Relaxed structures: P-3m1 HfTe2(0001) on R-3c Ga2O3(0001)

7 cells of HfTe2(0001) on 4 of Ga2O3(0001), with [1-540] along [1-210]; the film is strained by −4.9% and −4.9% in the plane and +3.7% along its normal. The learned potential PET-MAD placed the film on the substrate, for up to three pairs of terminations. DFT then relaxed up to 6 Å on each side of the interface, with the rest of the substrate held and the rest of the film rigid, and the same atoms of each slab alone.

The interface (64 Ga, 14 Hf, 96 O and 28 Te atoms), relaxed in r2SCAN+rVV10:
202
Lattice="9.971 0 0 -4.9855 8.6351 0 0 0 43.2" pbc="T T F"
Ga 0 2.878 6.815
Ga 4.985 2.878 6.815
Ga -2.493 7.196 6.815
Ga 2.492 7.196 6.815
O 1.554 0.06 6.949
O 6.54 0.06 6.949
O 1.766 2.94 6.948
O 6.752 2.94 6.948
O -0.939 4.377 6.949
O 4.047 4.377 6.949
O -0.726 7.258 6.948
O 4.259 7.258 6.948
O 4.155 1.317 6.95
O 9.14 1.317 6.95
O 1.662 5.634 6.95
O 6.647 5.634 6.95
Ga 2.492 1.438 7.838
Ga 7.477 1.438 7.838
Ga -0.001 5.756 7.838
Ga 4.984 5.756 7.838
Ga -0.001 0 8.192
Ga 4.985 0 8.192
Ga -2.493 4.318 8.192
Ga 2.492 4.318 8.192
O 3.268 0.106 9.188
O 8.253 0.106 9.188
O 0.952 1.434 9.189
O 5.938 1.434 9.189
O 3.258 2.776 9.188
O 8.244 2.776 9.188
O 0.775 4.424 9.188
O 5.761 4.424 9.188
O -1.541 5.751 9.189
O 3.445 5.751 9.189
O 0.765 7.094 9.188
O 5.751 7.094 9.188
Ga -0.001 2.879 10.045
Ga 4.985 2.879 10.045
Ga -2.494 7.196 10.045
Ga 2.492 7.196 10.045
Ga 2.493 1.44 10.608
Ga 7.478 1.44 10.608
Ga 0 5.757 10.608
Ga 4.985 5.757 10.608
O -0.756 1.568 11.439
O 4.229 1.568 11.439
O 1.513 2.878 11.439
O 6.498 2.878 11.439
O -0.756 4.188 11.439
O 4.229 4.188 11.439
O -3.249 5.886 11.439
O 1.736 5.886 11.439
O -0.98 7.196 11.439
O 4.005 7.196 11.439
O -3.249 8.506 11.439
O 1.736 8.506 11.439
Ga 0 0 12.263
Ga 4.985 0 12.263
Ga -2.493 4.318 12.263
Ga 2.493 4.318 12.263
Ga 0 2.878 12.851
Ga 4.986 2.878 12.851
Ga -2.493 7.196 12.851
Ga 2.493 7.196 12.851
O 3.473 0 13.676
O 8.458 0 13.676
O 0.756 1.31 13.676
O 5.742 1.31 13.676
O -1.736 3.008 13.676
O 3.249 3.008 13.676
O 0.98 4.318 13.676
O 5.966 4.318 13.676
O -1.736 5.628 13.676
O 3.249 5.628 13.676
O -4.229 7.325 13.676
O 0.756 7.325 13.676
Ga 2.493 1.439 14.5
Ga 7.478 1.439 14.5
Ga 0 5.757 14.5
Ga 4.986 5.757 14.5
Ga 0 0 15.088
Ga 4.985 0 15.088
Ga -2.493 4.318 15.088
Ga 2.493 4.318 15.088
O 1.736 0.129 15.912
O 6.722 0.129 15.912
O 4.005 1.439 15.912
O 8.991 1.439 15.912
O 1.736 2.749 15.912
O 6.722 2.749 15.912
O -0.756 4.447 15.912
O 4.229 4.447 15.912
O 1.513 5.757 15.912
O 6.498 5.757 15.912
O -0.756 7.067 15.912
O 4.229 7.067 15.912
Ga 0 2.878 16.737
Ga 4.986 2.878 16.737
Ga -2.493 7.196 16.737
Ga 2.493 7.196 16.737
Ga 2.493 1.439 17.325
Ga 7.478 1.439 17.325
Ga 0 5.757 17.325
Ga 4.986 5.757 17.325
O 0.752 1.566 18.139
O 5.739 1.562 18.136
O -1.517 2.886 18.148
O 3.471 2.887 18.135
O 0.758 4.189 18.143
O 5.751 4.188 18.137
O -1.74 5.884 18.142
O 3.244 5.876 18.149
O -4.007 7.2 18.142
O 0.981 7.199 18.142
O -1.728 8.505 18.145
O 3.255 8.503 18.141
Ga 0.002 0.002 18.967
Ga -2.493 4.324 18.975
Ga 2.487 4.312 18.973
Ga 0.005 8.633 18.969
Ga -0.007 2.884 19.55
Ga 4.987 2.881 19.514
Ga -2.484 7.196 19.548
Ga 2.492 7.187 19.544
O 1.537 0.005 20.382
O 6.532 0.003 20.385
O 4.215 1.339 20.38
O 9.195 1.327 20.384
O 1.728 2.982 20.376
O 6.705 2.983 20.39
O -0.955 4.339 20.397
O 4.04 4.316 20.394
O 1.706 5.643 20.402
O 6.704 5.652 20.389
O -0.748 7.289 20.393
O 4.219 7.296 20.398
Ga 2.488 1.433 21.362
Ga 7.489 1.445 21.37
Ga -0.002 5.754 21.415
Ga 4.984 5.762 21.376
Ga 0.004 0.002 21.732
Ga -2.478 4.342 21.735
Ga 2.463 4.314 21.73
Ga 0.014 8.615 21.72
O 3.34 0.128 22.592
O 8.315 0.138 22.636
O 0.948 1.373 22.619
O 5.926 1.379 22.594
O 3.212 2.809 22.595
O 8.194 2.829 22.608
Ga 4.983 2.88 22.632
O 5.815 4.446 22.611
O 3.423 5.676 22.617
O 5.704 7.135 22.636
O 0.813 4.412 22.653
O -1.567 5.722 22.661
O 0.751 7.137 22.653
Ga -0.018 2.847 22.936
Ga -2.503 7.229 22.91
Ga 2.526 7.197 22.858
Te 5.906 0.864 25.725
Te -0.502 2.127 25.735
Te 3.042 3.357 25.729
Te 6.63 4.583 25.728
Te 0.203 5.811 25.734
Te 3.769 7.04 25.718
Te -2.639 8.264 25.725
Hf 0.209 0.045 27.548
Hf 3.789 1.298 27.545
Hf 7.316 2.532 27.56
Hf 0.95 3.78 27.585
Hf 4.496 4.981 27.555
Hf -1.908 6.196 27.582
Hf 1.619 7.457 27.571
Te 8.058 0.477 29.378
Te 1.642 1.689 29.376
Te 5.199 2.935 29.399
Te -1.207 4.152 29.41
Te 2.369 5.415 29.411
Te 5.909 6.641 29.388
Te -0.505 7.879 29.405
Te 5.919 0.859 32.669
Te -0.491 2.092 32.669
Te 3.07 3.326 32.669
Te 6.631 4.559 32.669
Te 0.221 5.793 32.669
Te 3.782 7.027 32.669
Te -2.628 8.26 32.669
Hf 0.223 0.03 34.504
Hf 3.784 1.263 34.504
Hf 7.345 2.497 34.504
Hf 0.935 3.73 34.504
Hf 4.497 4.964 34.504
Hf -1.913 6.198 34.504
Hf 1.648 7.431 34.504
Te 8.054 0.448 36.337
Te 1.644 1.681 36.337
Te 5.205 2.915 36.337
Te -1.205 4.148 36.337
Te 2.356 5.382 36.337
Te 5.917 6.615 36.337
Te -0.493 7.849 36.337

The strained slab of P-3m1 HfTe2(0001) alone (14 Hf and 28 Te atoms), relaxed in r2SCAN+rVV10:
42
Lattice="9.971 0 0 -4.9855 8.6351 0 0 0 24" pbc="T T F"
Te 5.906 0.885 6.684
Te -0.503 2.119 6.684
Te 3.058 3.353 6.684
Te 6.619 4.586 6.684
Te 0.209 5.82 6.684
Te 3.77 7.053 6.684
Te -2.64 8.287 6.684
Hf 0.219 0.063 8.523
Hf 3.78 1.296 8.523
Hf 7.341 2.53 8.523
Hf 0.931 3.764 8.523
Hf 4.492 4.997 8.523
Hf -1.918 6.231 8.523
Hf 1.643 7.464 8.523
Te 8.055 0.477 10.355
Te 1.645 1.71 10.355
Te 5.206 2.944 10.355
Te -1.204 4.178 10.355
Te 2.357 5.411 10.355
Te 5.918 6.645 10.355
Te -0.492 7.878 10.355
Te 5.923 0.883 13.663
Te -0.487 2.117 13.663
Te 3.074 3.35 13.663
Te 6.635 4.584 13.663
Te 0.225 5.818 13.663
Te 3.786 7.051 13.663
Te -2.624 8.285 13.663
Hf 0.227 0.054 15.498
Hf 3.788 1.288 15.498
Hf 7.349 2.522 15.498
Hf 0.939 3.755 15.498
Hf 4.5 4.989 15.498
Hf -1.909 6.222 15.498
Hf 1.652 7.456 15.498
Te 8.057 0.472 17.331
Te 1.648 1.706 17.331
Te 5.209 2.939 17.331
Te -1.201 4.173 17.331
Te 2.36 5.407 17.331
Te 5.921 6.64 17.331
Te -0.489 7.874 17.331
